Relaxed surfaces of Ba2IrO5 (Pnma)

Miller indices refer to the conventional cell with roughly a = 7.5 Å, b = 5.8 Å, c = 11.7 Å. A slab's termination, or an adsorbate's site, needn't be the most stable one. Unless it was free, the lattice is the bulk crystal's, which may come from another functional.

A (001) slab with Cl added as an adsorbate (Ba8ClIr4O20, net moment 0.1 μB), relaxed in r2SCAN with the first 21 atoms held:
33
Lattice="5.6843 0 0 0 7.348 0 0 0 26.4927" pbc="T T F"
Ba 1.421 3.972 6.824
O 4.263 3.693 6.865
O 2.921 5.99 7.696
O 5.606 5.99 7.696
O 1.421 1.641 8.091
Ba 4.263 1.105 8.203
Ir 4.263 4.885 8.363
O 0.026 3.728 9.169
O 2.816 3.728 9.169
Ir 1.421 2.423 9.853
Ba 1.421 6.161 10.011
O 4.263 5.853 10.077
O 0.037 1.31 10.445
O 2.805 1.31 10.445
O 1.421 3.436 11.45
Ba 4.263 3.564 11.575
Ba 4.263 7.238 12.418
O 1.421 7.11 12.543
O 0.037 4.984 13.548
O 2.805 4.984 13.548
O 4.263 2.179 13.916
Ba 1.415 2.472 14.007
Ir 1.411 6.092 14.129
O 2.767 0.152 14.693
O 5.653 7.338 14.841
Ir 4.215 1.216 15.603
O 1.567 5.395 15.847
Ba 4.317 4.773 16.074
O 2.908 2.359 16.245
O 5.58 2.255 16.271
O 4.059 0.044 17.026
Ba 1.335 0.267 17.43
Cl 0.097 5.212 18.749
